Relaxed structures from a DFT study of pyridine adsorbed on hydroxylated wurtzite ZnO(10-10), with 3.0 terminal OH, 3.0 bridging OH and 3.0 H2O per nm²

They can include metastable forms and reference structures, such as a clean host or a free molecule. Learned potentials proposed many of the starting structures, and made any amorphous part.

A slab (C5H37NO80Zn64), relaxed in r2SCAN+rVV10 with the first 88 atoms held:
187
Lattice="12.9027 0 0 0 10.3924 0 0 0 35" pbc="T T F"
H 1.854 4.167 5.003
H 8.318 4.17 5.008
H 1.847 9.373 5
H 8.319 9.37 5.009
H 6.069 4.037 5.57
H 12.515 4.037 5.569
H 6.075 9.238 5.571
H 12.517 9.236 5.568
O 1.286 4.003 5.761
O 5.088 4.026 5.765
O 7.744 4.007 5.762
O 11.533 4.026 5.764
O 1.282 9.206 5.76
O 5.092 9.226 5.764
O 7.747 9.205 5.763
O 11.533 9.224 5.76
H 4.942 3.122 6.176
H 11.389 3.121 6.174
H 4.946 8.321 6.171
H 11.388 8.32 6.169
H 1.544 2.453 6.562
H 7.999 2.456 6.565
H 1.546 7.647 6.561
H 8.002 7.651 6.565
O 4.84 1.925 7.349
O 11.291 1.925 7.347
Zn 1.596 5.087 7.326
Zn 8.048 5.091 7.327
O 4.841 7.121 7.347
O 11.292 7.121 7.347
Zn 1.595 10.286 7.326
Zn 8.048 10.287 7.33
Zn 4.858 0.016 7.388
Zn 11.307 0.016 7.384
O 1.598 1.899 7.387
O 8.049 1.902 7.389
Zn 4.857 5.213 7.388
Zn 11.308 5.212 7.388
O 1.599 7.095 7.386
O 8.051 7.097 7.39
Zn 3.285 2.573 8.286
Zn 6.37 2.577 8.334
Zn 9.738 2.574 8.288
Zn 12.822 2.575 8.333
O 3.223 4.545 8.29
O 9.675 4.546 8.292
Zn 3.287 7.769 8.285
Zn 6.372 7.772 8.333
Zn 9.739 7.77 8.288
Zn 12.823 7.772 8.332
O 3.223 9.742 8.289
O 9.676 9.742 8.292
O 0.008 4.541 8.365
O 6.46 4.542 8.366
O 0.007 9.737 8.365
O 6.46 9.737 8.367
O 3.217 1.942 10.145
O 9.669 1.943 10.146
O 3.217 7.139 10.144
O 9.669 7.139 10.147
O 0 1.941 10.18
O 6.451 1.942 10.181
Zn 0.002 5.164 10.217
Zn 3.221 5.161 10.169
Zn 6.453 5.164 10.218
Zn 9.673 5.161 10.171
O 0 7.138 10.18
O 6.451 7.138 10.181
Zn 0.001 10.359 10.217
Zn 3.221 10.357 10.169
Zn 6.452 10.36 10.218
Zn 9.673 10.357 10.171
Zn 1.617 2.58 11.08
Zn 4.825 2.575 11.082
Zn 8.068 2.58 11.08
Zn 11.278 2.576 11.082
O 1.624 4.546 11.136
O 4.824 4.545 11.131
O 8.075 4.546 11.136
O 11.277 4.545 11.132
Zn 1.617 7.777 11.079
Zn 4.826 7.771 11.081
Zn 8.068 7.777 11.08
Zn 11.279 7.772 11.082
O 1.623 9.742 11.136
O 4.824 9.74 11.131
O 8.075 9.743 11.136
O 11.276 9.74 11.132
O 8.047 1.961 12.95
O 1.601 1.963 12.952
O 4.845 1.959 12.956
O 11.299 1.956 12.951
Zn 1.61 5.19 12.989
Zn 4.843 5.184 12.984
Zn 8.057 5.19 12.99
Zn 11.293 5.184 12.983
O 1.599 7.159 12.952
O 4.843 7.156 12.956
O 8.047 7.159 12.953
O 11.294 7.156 12.956
Zn 1.61 10.386 12.989
Zn 4.844 10.379 12.985
Zn 8.059 10.384 12.992
Zn 11.29 10.377 12.986
Zn 3.22 2.583 13.875
Zn 6.451 2.58 13.918
Zn 9.671 2.583 13.863
Zn 12.9 2.578 13.912
O 0.003 4.556 13.925
O 3.223 4.556 13.905
O 6.451 4.558 13.933
O 9.673 4.556 13.898
Zn 3.218 7.781 13.875
Zn 6.448 7.776 13.919
Zn 9.668 7.777 13.876
Zn 12.9 7.776 13.914
O 9.672 9.748 13.905
O 0.004 9.753 13.926
O 3.223 9.753 13.906
O 6.452 9.754 13.934
O 3.216 1.964 15.725
O 9.676 1.954 15.701
Zn 3.304 5.191 15.748
Zn 9.749 5.185 15.746
O 9.661 7.15 15.722
O 3.213 7.157 15.725
O 6.449 1.967 15.794
O 12.899 1.963 15.788
Zn 6.385 5.184 15.795
Zn 12.831 5.184 15.783
O 6.442 7.158 15.796
O 12.896 7.156 15.79
Zn 3.306 10.391 15.75
Zn 6.387 10.386 15.796
Zn 9.752 10.383 15.755
Zn 12.83 10.383 15.784
Zn 1.62 2.509 16.748
Zn 4.823 2.635 16.699
Zn 11.264 2.626 16.697
O 1.619 4.516 16.689
O 8.073 4.499 16.682
O 11.283 4.538 16.735
Zn 1.618 7.705 16.748
Zn 4.816 7.838 16.7
Zn 11.263 7.822 16.699
O 1.621 9.712 16.688
O 4.832 9.746 16.746
O 8.069 9.709 16.697
O 11.288 9.729 16.733
Zn 8.091 2.492 16.759
O 4.83 4.547 16.75
Zn 8.071 7.709 16.756
H 8.127 5.046 17.51
H 1.664 5.069 17.513
H 1.666 10.263 17.512
H 8.118 10.268 17.523
H 4.729 0.566 17.941
H 11.195 0.556 17.932
H 4.715 5.748 17.909
H 11.18 5.73 17.905
O 1.915 1.436 18.326
O 8.421 1.387 18.295
O 4.559 1.47 18.336
O 11.014 1.457 18.323
O 1.915 6.63 18.326
O 4.56 6.649 18.327
O 8.393 6.614 18.306
O 11.032 6.631 18.325
H 10.002 1.442 18.452
H 3.571 1.47 18.507
H 10.044 6.643 18.502
H 3.572 6.663 18.5
H 7.946 1.802 19.038
H 1.329 1.596 19.069
H 7.822 6.738 19.069
H 1.33 6.8 19.068
H 5.446 3.619 19.744
N 7.471 3.401 20.024
C 6.329 4.073 20.185
H 9.501 3.364 20.366
C 8.587 3.927 20.538
C 6.251 5.277 20.873
H 5.304 5.792 20.957
C 8.608 5.117 21.25
C 7.412 5.803 21.426
H 9.541 5.501 21.642
H 7.387 6.738 21.973

A slab (C5H37NO80Zn64), relaxed in r2SCAN+rVV10 with the first 88 atoms held:
187
Lattice="12.9027 0 0 0 10.3924 0 0 0 35" pbc="T T F"
H 1.854 4.167 5.003
H 8.318 4.17 5.008
H 1.847 9.373 5
H 8.319 9.37 5.009
H 6.069 4.037 5.57
H 12.515 4.037 5.569
H 6.075 9.238 5.571
H 12.517 9.236 5.568
O 1.286 4.003 5.761
O 5.088 4.026 5.765
O 7.744 4.007 5.762
O 11.533 4.026 5.764
O 1.282 9.206 5.76
O 5.092 9.226 5.764
O 7.747 9.205 5.763
O 11.533 9.224 5.76
H 4.942 3.122 6.176
H 11.389 3.121 6.174
H 4.946 8.321 6.171
H 11.388 8.32 6.169
H 1.544 2.453 6.562
H 7.999 2.456 6.565
H 1.546 7.647 6.561
H 8.002 7.651 6.565
O 4.84 1.925 7.349
O 11.291 1.925 7.347
Zn 1.596 5.087 7.326
Zn 8.048 5.091 7.327
O 4.841 7.121 7.347
O 11.292 7.121 7.347
Zn 1.595 10.286 7.326
Zn 8.048 10.287 7.33
Zn 4.858 0.016 7.388
Zn 11.307 0.016 7.384
O 1.598 1.899 7.387
O 8.049 1.902 7.389
Zn 4.857 5.213 7.388
Zn 11.308 5.212 7.388
O 1.599 7.095 7.386
O 8.051 7.097 7.39
Zn 3.285 2.573 8.286
Zn 6.37 2.577 8.334
Zn 9.738 2.574 8.288
Zn 12.822 2.575 8.333
O 3.223 4.545 8.29
O 9.675 4.546 8.292
Zn 3.287 7.769 8.285
Zn 6.372 7.772 8.333
Zn 9.739 7.77 8.288
Zn 12.823 7.772 8.332
O 3.223 9.742 8.289
O 9.676 9.742 8.292
O 0.008 4.541 8.365
O 6.46 4.542 8.366
O 0.007 9.737 8.365
O 6.46 9.737 8.367
O 3.217 1.942 10.145
O 9.669 1.943 10.146
O 3.217 7.139 10.144
O 9.669 7.139 10.147
O 0 1.941 10.18
O 6.451 1.942 10.181
Zn 0.002 5.164 10.217
Zn 3.221 5.161 10.169
Zn 6.453 5.164 10.218
Zn 9.673 5.161 10.171
O 0 7.138 10.18
O 6.451 7.138 10.181
Zn 0.001 10.359 10.217
Zn 3.221 10.357 10.169
Zn 6.452 10.36 10.218
Zn 9.673 10.357 10.171
Zn 1.617 2.58 11.08
Zn 4.825 2.575 11.082
Zn 8.068 2.58 11.08
Zn 11.278 2.576 11.082
O 1.624 4.546 11.136
O 4.824 4.545 11.131
O 8.075 4.546 11.136
O 11.277 4.545 11.132
Zn 1.617 7.777 11.079
Zn 4.826 7.771 11.081
Zn 8.068 7.777 11.08
Zn 11.279 7.772 11.082
O 1.623 9.742 11.136
O 4.824 9.74 11.131
O 8.075 9.743 11.136
O 11.276 9.74 11.132
O 1.596 7.157 12.949
O 1.595 1.962 12.953
O 4.842 1.959 12.956
O 8.05 1.963 12.953
O 11.294 1.96 12.957
Zn 1.608 5.188 12.992
Zn 4.838 5.18 12.985
Zn 8.061 5.19 12.989
Zn 11.296 5.183 12.985
O 4.847 7.152 12.95
O 8.052 7.159 12.952
O 11.296 7.156 12.957
Zn 1.605 10.386 12.99
Zn 4.841 10.38 12.982
Zn 8.061 10.386 12.989
Zn 11.294 10.38 12.984
Zn 3.216 2.58 13.877
Zn 6.448 2.58 13.914
Zn 9.669 2.585 13.875
Zn 12.9 2.58 13.92
O 0.002 4.558 13.935
O 3.221 4.552 13.904
O 6.454 4.556 13.925
O 9.675 4.557 13.906
Zn 0 7.776 13.917
Zn 3.22 7.779 13.863
Zn 6.449 7.774 13.911
Zn 9.671 7.779 13.874
O 0 9.754 13.932
O 3.222 9.752 13.897
O 6.454 9.752 13.925
O 9.675 9.753 13.905
O 3.211 1.952 15.723
O 9.664 1.96 15.725
O 3.225 7.149 15.7
O 9.668 7.16 15.726
Zn 3.299 10.38 15.746
Zn 9.756 10.387 15.748
O 6.444 1.959 15.79
O 12.892 1.962 15.797
Zn 3.301 5.186 15.755
Zn 6.378 5.186 15.784
Zn 9.757 5.195 15.75
Zn 12.837 5.191 15.797
O 6.448 7.158 15.788
O 12.899 7.163 15.794
Zn 6.379 10.379 15.782
Zn 12.837 10.38 15.793
Zn 8.069 2.509 16.748
Zn 4.812 2.625 16.701
Zn 11.265 2.643 16.699
O 1.618 4.511 16.695
O 4.836 4.532 16.734
O 8.071 4.515 16.688
O 11.283 4.551 16.747
Zn 8.071 7.704 16.748
Zn 4.813 7.821 16.697
Zn 11.274 7.833 16.699
O 1.622 9.696 16.68
O 4.832 9.732 16.735
O 8.071 9.712 16.689
Zn 1.62 2.511 16.756
Zn 1.64 7.688 16.756
O 11.283 9.745 16.751
H 1.667 5.069 17.522
H 8.117 5.067 17.512
H 1.677 10.243 17.508
H 8.116 10.264 17.513
H 4.733 0.53 17.904
H 11.167 0.555 17.908
H 4.743 5.752 17.932
H 11.181 5.765 17.942
O 1.946 1.416 18.303
O 4.586 1.43 18.327
O 8.368 1.434 18.326
O 11.011 1.456 18.326
O 1.97 6.58 18.292
O 8.366 6.63 18.325
O 4.561 6.653 18.324
O 11.011 6.669 18.338
H 3.598 1.442 18.503
H 10.023 1.468 18.5
H 3.549 6.636 18.451
H 10.023 6.668 18.51
H 1.487 6.995 19.031
H 1.375 1.535 19.066
H 7.783 1.603 19.069
H 7.779 6.789 19.068
H 11.924 8.914 19.69
N 1.031 8.611 20.001
C 12.817 9.326 20.151
H 3.051 8.486 20.376
C 2.159 9.084 20.539
C 12.777 0.133 20.851
H 11.849 0.684 20.927
C 2.216 10.266 21.264
C 1.047 0.605 21.428
H 3.158 0.214 21.677
H 1.051 1.534 21.986

A slab (C5H37NO80Zn64), relaxed in r2SCAN+rVV10 with the first 88 atoms held:
187
Lattice="12.9027 0 0 0 10.3924 0 0 0 35" pbc="T T F"
H 1.854 4.167 5.003
H 8.318 4.17 5.008
H 1.847 9.373 5
H 8.319 9.37 5.009
H 6.069 4.037 5.57
H 12.515 4.037 5.569
H 6.075 9.238 5.571
H 12.517 9.236 5.568
O 1.286 4.003 5.761
O 5.088 4.026 5.765
O 7.744 4.007 5.762
O 11.533 4.026 5.764
O 1.282 9.206 5.76
O 5.092 9.226 5.764
O 7.747 9.205 5.763
O 11.533 9.224 5.76
H 4.942 3.122 6.176
H 11.389 3.121 6.174
H 4.946 8.321 6.171
H 11.388 8.32 6.169
H 1.544 2.453 6.562
H 7.999 2.456 6.565
H 1.546 7.647 6.561
H 8.002 7.651 6.565
O 4.84 1.925 7.349
O 11.291 1.925 7.347
Zn 1.596 5.087 7.326
Zn 8.048 5.091 7.327
O 4.841 7.121 7.347
O 11.292 7.121 7.347
Zn 1.595 10.286 7.326
Zn 8.048 10.287 7.33
Zn 4.858 0.016 7.388
Zn 11.307 0.016 7.384
O 1.598 1.899 7.387
O 8.049 1.902 7.389
Zn 4.857 5.213 7.388
Zn 11.308 5.212 7.388
O 1.599 7.095 7.386
O 8.051 7.097 7.39
Zn 3.285 2.573 8.286
Zn 6.37 2.577 8.334
Zn 9.738 2.574 8.288
Zn 12.822 2.575 8.333
O 3.223 4.545 8.29
O 9.675 4.546 8.292
Zn 3.287 7.769 8.285
Zn 6.372 7.772 8.333
Zn 9.739 7.77 8.288
Zn 12.823 7.772 8.332
O 3.223 9.742 8.289
O 9.676 9.742 8.292
O 0.008 4.541 8.365
O 6.46 4.542 8.366
O 0.007 9.737 8.365
O 6.46 9.737 8.367
O 3.217 1.942 10.145
O 9.669 1.943 10.146
O 3.217 7.139 10.144
O 9.669 7.139 10.147
O 0 1.941 10.18
O 6.451 1.942 10.181
Zn 0.002 5.164 10.217
Zn 3.221 5.161 10.169
Zn 6.453 5.164 10.218
Zn 9.673 5.161 10.171
O 0 7.138 10.18
O 6.451 7.138 10.181
Zn 0.001 10.359 10.217
Zn 3.221 10.357 10.169
Zn 6.452 10.36 10.218
Zn 9.673 10.357 10.171
Zn 1.617 2.58 11.08
Zn 4.825 2.575 11.082
Zn 8.068 2.58 11.08
Zn 11.278 2.576 11.082
O 1.624 4.546 11.136
O 4.824 4.545 11.131
O 8.075 4.546 11.136
O 11.277 4.545 11.132
Zn 1.617 7.777 11.079
Zn 4.826 7.771 11.081
Zn 8.068 7.777 11.08
Zn 11.279 7.772 11.082
O 1.623 9.742 11.136
O 4.824 9.74 11.131
O 8.075 9.743 11.136
O 11.276 9.74 11.132
O 1.597 1.959 12.953
O 4.844 1.955 12.951
O 8.055 1.962 12.952
O 11.301 1.961 12.962
Zn 1.607 5.187 12.99
Zn 4.843 5.186 12.98
Zn 8.06 5.191 12.987
Zn 11.291 5.18 12.983
O 1.597 7.159 12.952
O 4.844 7.158 12.952
O 8.046 7.16 12.952
O 11.288 7.154 12.954
Zn 1.611 10.384 12.993
Zn 4.831 10.377 12.99
Zn 8.053 10.386 12.991
Zn 11.29 10.383 12.983
Zn 0.006 2.569 13.934
Zn 3.219 2.574 13.878
Zn 6.448 2.579 13.909
Zn 9.672 2.582 13.877
O 3.226 4.547 13.884
O 12.9 4.546 13.918
O 6.455 4.558 13.922
O 9.672 4.555 13.903
Zn 3.22 7.79 13.866
Zn 6.446 7.781 13.914
Zn 9.664 7.78 13.87
Zn 12.896 7.78 13.901
O 3.216 9.761 13.93
O 6.448 9.757 13.934
O 9.672 9.753 13.905
O 12.9 9.758 13.934
O 3.22 1.965 15.724
O 9.676 1.961 15.728
Zn 3.315 5.174 15.73
Zn 9.748 5.189 15.746
O 3.232 7.141 15.7
O 9.65 7.155 15.719
Zn 9.746 10.388 15.748
Zn 3.285 0.01 15.793
O 0.015 1.96 15.827
O 6.452 1.963 15.782
Zn 6.386 5.194 15.778
Zn 12.824 5.171 15.776
O 12.87 7.147 15.771
O 6.444 7.166 15.791
Zn 6.359 10.386 15.796
Zn 12.83 10.382 15.794
O 1.62 4.536 16.63
Zn 8.072 2.503 16.747
Zn 4.827 2.642 16.705
Zn 11.275 2.64 16.716
O 8.07 4.513 16.689
O 11.275 4.548 16.744
O 4.845 4.551 16.729
Zn 1.62 7.643 16.696
Zn 4.809 7.83 16.699
Zn 11.254 7.82 16.677
O 1.603 9.666 16.676
O 8.064 9.718 16.69
Zn 1.636 2.518 16.795
Zn 8.063 7.712 16.753
O 4.82 9.737 16.76
O 11.277 9.734 16.751
H 1.68 5.061 17.472
H 8.117 5.061 17.514
H 8.11 10.274 17.512
H 1.555 9.903 17.639
H 11.143 0.548 17.895
H 4.736 5.743 17.911
H 11.172 5.748 17.918
H 4.712 0.612 17.967
O 8.361 1.431 18.326
O 11.009 1.443 18.328
O 1.946 6.595 18.282
O 4.578 6.644 18.325
O 8.374 6.639 18.327
O 11.012 6.652 18.326
O 4.625 1.521 18.357
H 10.025 1.465 18.518
H 3.61 1.662 18.542
O 2.157 2.028 18.546
H 3.587 6.642 18.495
H 10.023 6.659 18.5
H 1.585 1.378 18.967
H 1.363 6.738 19.033
H 7.756 1.595 19.054
H 7.787 6.794 19.071
H 12.194 9.227 19.071
N 1.278 9.654 19.412
C 0.139 9.022 19.717
H 3.263 9.944 19.879
C 2.357 9.418 20.166
C 0.034 8.133 20.778
H 11.997 7.629 20.964
C 2.343 8.551 21.248
C 1.159 7.896 21.558
H 3.245 8.385 21.821
H 1.116 7.201 22.388

A slab (C5H37NO80Zn64), relaxed in r2SCAN+rVV10 with the first 88 atoms held:
187
Lattice="12.9027 0 0 0 10.3924 0 0 0 35" pbc="T T F"
H 1.854 4.167 5.003
H 8.318 4.17 5.008
H 1.847 9.373 5
H 8.319 9.37 5.009
H 6.069 4.037 5.57
H 12.515 4.037 5.569
H 6.075 9.238 5.571
H 12.517 9.236 5.568
O 1.286 4.003 5.761
O 5.088 4.026 5.765
O 7.744 4.007 5.762
O 11.533 4.026 5.764
O 1.282 9.206 5.76
O 5.092 9.226 5.764
O 7.747 9.205 5.763
O 11.533 9.224 5.76
H 4.942 3.122 6.176
H 11.389 3.121 6.174
H 4.946 8.321 6.171
H 11.388 8.32 6.169
H 1.544 2.453 6.562
H 7.999 2.456 6.565
H 1.546 7.647 6.561
H 8.002 7.651 6.565
O 4.84 1.925 7.349
O 11.291 1.925 7.347
Zn 1.596 5.087 7.326
Zn 8.048 5.091 7.327
O 4.841 7.121 7.347
O 11.292 7.121 7.347
Zn 1.595 10.286 7.326
Zn 8.048 10.287 7.33
Zn 4.858 0.016 7.388
Zn 11.307 0.016 7.384
O 1.598 1.899 7.387
O 8.049 1.902 7.389
Zn 4.857 5.213 7.388
Zn 11.308 5.212 7.388
O 1.599 7.095 7.386
O 8.051 7.097 7.39
Zn 3.285 2.573 8.286
Zn 6.37 2.577 8.334
Zn 9.738 2.574 8.288
Zn 12.822 2.575 8.333
O 3.223 4.545 8.29
O 9.675 4.546 8.292
Zn 3.287 7.769 8.285
Zn 6.372 7.772 8.333
Zn 9.739 7.77 8.288
Zn 12.823 7.772 8.332
O 3.223 9.742 8.289
O 9.676 9.742 8.292
O 0.008 4.541 8.365
O 6.46 4.542 8.366
O 0.007 9.737 8.365
O 6.46 9.737 8.367
O 3.217 1.942 10.145
O 9.669 1.943 10.146
O 3.217 7.139 10.144
O 9.669 7.139 10.147
O 0 1.941 10.18
O 6.451 1.942 10.181
Zn 0.002 5.164 10.217
Zn 3.221 5.161 10.169
Zn 6.453 5.164 10.218
Zn 9.673 5.161 10.171
O 0 7.138 10.18
O 6.451 7.138 10.181
Zn 0.001 10.359 10.217
Zn 3.221 10.357 10.169
Zn 6.452 10.36 10.218
Zn 9.673 10.357 10.171
Zn 1.617 2.58 11.08
Zn 4.825 2.575 11.082
Zn 8.068 2.58 11.08
Zn 11.278 2.576 11.082
O 1.624 4.546 11.136
O 4.824 4.545 11.131
O 8.075 4.546 11.136
O 11.277 4.545 11.132
Zn 1.617 7.777 11.079
Zn 4.826 7.771 11.081
Zn 8.068 7.777 11.08
Zn 11.279 7.772 11.082
O 1.623 9.742 11.136
O 4.824 9.74 11.131
O 8.075 9.743 11.136
O 11.276 9.74 11.132
O 1.6 1.962 12.951
O 4.842 1.958 12.957
O 8.046 1.962 12.951
O 11.294 1.96 12.957
Zn 1.612 5.191 12.988
Zn 4.843 5.184 12.984
Zn 8.056 5.192 12.988
Zn 11.292 5.184 12.984
O 1.6 7.16 12.951
O 4.845 7.157 12.958
O 8.048 7.16 12.953
O 11.294 7.156 12.956
Zn 1.609 10.386 12.989
Zn 4.84 10.378 12.985
Zn 8.055 10.386 12.988
Zn 11.292 10.38 12.984
Zn 0 2.579 13.913
Zn 3.218 2.582 13.878
Zn 6.448 2.581 13.917
Zn 9.666 2.586 13.87
O 0.004 4.556 13.92
O 3.224 4.555 13.902
O 6.454 4.559 13.933
O 9.67 4.558 13.9
Zn 3.219 7.779 13.877
Zn 6.451 7.775 13.924
Zn 9.669 7.778 13.877
Zn 12.901 7.777 13.912
O 0.002 9.755 13.927
O 3.22 9.752 13.907
O 6.451 9.753 13.931
O 9.67 9.751 13.896
O 3.21 1.955 15.726
O 9.654 1.955 15.715
Zn 3.301 5.191 15.748
Zn 9.747 5.202 15.745
O 3.212 7.157 15.726
O 9.667 7.164 15.726
Zn 9.739 10.382 15.739
O 0.001 1.958 15.79
O 6.446 1.962 15.794
Zn 6.387 5.19 15.794
Zn 12.842 5.194 15.775
O 6.453 7.163 15.805
O 12.899 7.166 15.787
Zn 3.3 10.383 15.753
Zn 6.38 10.381 15.791
Zn 12.833 10.379 15.786
Zn 4.815 2.634 16.699
Zn 11.265 2.633 16.675
O 1.619 4.512 16.683
O 4.833 4.542 16.734
O 8.074 4.518 16.698
O 11.287 4.536 16.706
Zn 4.816 7.825 16.706
Zn 11.273 7.832 16.716
O 1.617 9.708 16.703
O 4.83 9.735 16.74
O 8.067 9.709 16.698
O 11.275 9.744 16.73
Zn 1.622 2.51 16.76
Zn 8.071 2.512 16.756
Zn 1.619 7.696 16.764
Zn 8.082 7.7 16.781
H 1.668 5.078 17.503
H 8.131 5.071 17.525
H 1.659 10.249 17.531
H 8.118 10.267 17.519
H 4.732 0.543 17.912
H 11.145 0.548 17.86
H 4.725 5.737 17.919
H 11.208 5.704 17.861
O 1.928 1.448 18.344
O 4.587 1.447 18.322
O 8.379 1.429 18.325
O 11.014 1.449 18.293
O 1.913 6.586 18.312
O 4.568 6.639 18.327
O 8.424 6.613 18.329
O 11.093 6.604 18.295
H 3.603 1.464 18.509
H 10.03 1.475 18.487
H 3.585 6.639 18.514
H 10.122 6.63 18.531
H 1.302 6.741 19.039
H 7.815 1.6 19.084
H 1.422 1.695 19.122
H 7.925 6.806 19.127
H 12.732 10.35 19.365
H 10.405 9.708 19.913
C 12.543 9.474 19.972
H 1.711 8.955 20.26
C 11.236 9.113 20.282
C 0.677 8.699 20.469
N 10.917 8.056 21.029
C 0.361 7.588 21.243
C 11.924 7.311 21.489
H 1.136 6.953 21.658
H 11.645 6.45 22.09

A slab (C5H37NO80Zn64), relaxed in r2SCAN+rVV10 with the first 88 atoms held:
187
Lattice="12.9027 0 0 0 10.3924 0 0 0 35" pbc="T T F"
H 1.854 4.167 5.003
H 8.318 4.17 5.008
H 1.847 9.373 5
H 8.319 9.37 5.009
H 6.069 4.037 5.57
H 12.515 4.037 5.569
H 6.075 9.238 5.571
H 12.517 9.236 5.568
O 1.286 4.003 5.761
O 5.088 4.026 5.765
O 7.744 4.007 5.762
O 11.533 4.026 5.764
O 1.282 9.206 5.76
O 5.092 9.226 5.764
O 7.747 9.205 5.763
O 11.533 9.224 5.76
H 4.942 3.122 6.176
H 11.389 3.121 6.174
H 4.946 8.321 6.171
H 11.388 8.32 6.169
H 1.544 2.453 6.562
H 7.999 2.456 6.565
H 1.546 7.647 6.561
H 8.002 7.651 6.565
O 4.84 1.925 7.349
O 11.291 1.925 7.347
Zn 1.596 5.087 7.326
Zn 8.048 5.091 7.327
O 4.841 7.121 7.347
O 11.292 7.121 7.347
Zn 1.595 10.286 7.326
Zn 8.048 10.287 7.33
Zn 4.858 0.016 7.388
Zn 11.307 0.016 7.384
O 1.598 1.899 7.387
O 8.049 1.902 7.389
Zn 4.857 5.213 7.388
Zn 11.308 5.212 7.388
O 1.599 7.095 7.386
O 8.051 7.097 7.39
Zn 3.285 2.573 8.286
Zn 6.37 2.577 8.334
Zn 9.738 2.574 8.288
Zn 12.822 2.575 8.333
O 3.223 4.545 8.29
O 9.675 4.546 8.292
Zn 3.287 7.769 8.285
Zn 6.372 7.772 8.333
Zn 9.739 7.77 8.288
Zn 12.823 7.772 8.332
O 3.223 9.742 8.289
O 9.676 9.742 8.292
O 0.008 4.541 8.365
O 6.46 4.542 8.366
O 0.007 9.737 8.365
O 6.46 9.737 8.367
O 3.217 1.942 10.145
O 9.669 1.943 10.146
O 3.217 7.139 10.144
O 9.669 7.139 10.147
O 0 1.941 10.18
O 6.451 1.942 10.181
Zn 0.002 5.164 10.217
Zn 3.221 5.161 10.169
Zn 6.453 5.164 10.218
Zn 9.673 5.161 10.171
O 0 7.138 10.18
O 6.451 7.138 10.181
Zn 0.001 10.359 10.217
Zn 3.221 10.357 10.169
Zn 6.452 10.36 10.218
Zn 9.673 10.357 10.171
Zn 1.617 2.58 11.08
Zn 4.825 2.575 11.082
Zn 8.068 2.58 11.08
Zn 11.278 2.576 11.082
O 1.624 4.546 11.136
O 4.824 4.545 11.131
O 8.075 4.546 11.136
O 11.277 4.545 11.132
Zn 1.617 7.777 11.079
Zn 4.826 7.771 11.081
Zn 8.068 7.777 11.08
Zn 11.279 7.772 11.082
O 1.623 9.742 11.136
O 4.824 9.74 11.131
O 8.075 9.743 11.136
O 11.276 9.74 11.132
O 1.601 7.157 12.949
O 8.053 7.16 12.949
O 1.608 1.966 12.962
O 4.831 1.959 12.968
O 8.05 1.968 12.957
O 11.293 1.962 12.958
Zn 1.613 5.185 12.99
Zn 4.838 5.183 12.981
Zn 8.064 5.192 12.985
Zn 11.289 5.184 12.98
O 4.844 7.157 12.952
O 11.29 7.155 12.952
Zn 1.605 10.39 12.989
Zn 4.832 10.378 12.991
Zn 8.061 10.391 12.986
Zn 11.289 10.383 12.981
Zn 0.002 2.576 13.918
Zn 3.216 2.552 13.932
Zn 6.442 2.578 13.914
Zn 9.67 2.587 13.879
O 3.225 4.524 13.883
O 6.457 4.554 13.912
O 9.673 4.559 13.909
O 12.9 4.553 13.912
Zn 3.22 7.812 13.855
Zn 6.452 7.79 13.902
Zn 9.669 7.78 13.874
Zn 12.899 7.782 13.899
O 3.21 9.782 13.929
O 6.457 9.765 13.919
O 9.673 9.753 13.905
O 12.898 9.757 13.922
O 9.668 1.964 15.73
Zn 3.316 5.186 15.709
O 3.231 7.143 15.68
O 9.667 7.158 15.724
Zn 9.752 10.391 15.744
Zn 6.371 0.003 15.785
O 0.014 1.964 15.795
O 3.205 1.968 15.827
O 6.437 1.978 15.803
Zn 6.403 5.192 15.761
Zn 9.758 5.192 15.753
Zn 12.812 5.187 15.765
O 6.471 7.158 15.77
O 12.872 7.156 15.768
Zn 3.27 10.385 15.814
Zn 12.845 10.386 15.784
O 1.62 4.594 16.626
Zn 4.826 7.825 16.649
Zn 11.285 2.626 16.704
O 8.076 4.519 16.696
O 11.283 4.537 16.748
O 4.849 4.571 16.705
Zn 1.629 7.657 16.686
Zn 8.075 7.713 16.748
Zn 11.268 7.837 16.691
O 1.597 9.661 16.67
O 4.835 9.714 16.677
O 8.071 9.722 16.69
O 11.285 9.749 16.744
Zn 8.075 2.512 16.755
Zn 1.61 2.568 16.81
Zn 4.832 2.633 16.752
H 1.671 5.111 17.47
H 8.12 5.077 17.516
H 8.113 10.264 17.518
H 1.47 9.886 17.649
H 4.723 5.759 17.81
H 11.156 0.531 17.87
H 11.184 5.75 17.915
O 8.375 1.449 18.339
O 11.029 1.425 18.322
O 4.594 6.643 18.283
O 8.375 6.641 18.327
O 1.964 6.663 18.307
O 11.033 6.654 18.324
H 4.482 0.165 18.461
H 10.046 1.454 18.51
H 3.602 6.673 18.458
H 10.05 6.666 18.511
N 4.694 2.196 18.74
O 1.535 2.269 18.683
H 1.248 0.838 19.061
H 7.826 1.643 19.102
H 0.855 2.817 19.085
H 7.793 6.815 19.071
H 1.437 6.923 19.067
C 4.415 0.965 19.197
H 4.861 4.205 19.171
O 1.105 10.215 19.158
H 0.152 10.117 19.255
C 4.642 3.232 19.592
C 4.068 0.735 20.518
H 3.822 10.122 20.832
C 4.315 3.075 20.926
C 4.016 1.804 21.398
H 4.282 3.942 21.572
H 3.738 1.654 22.434
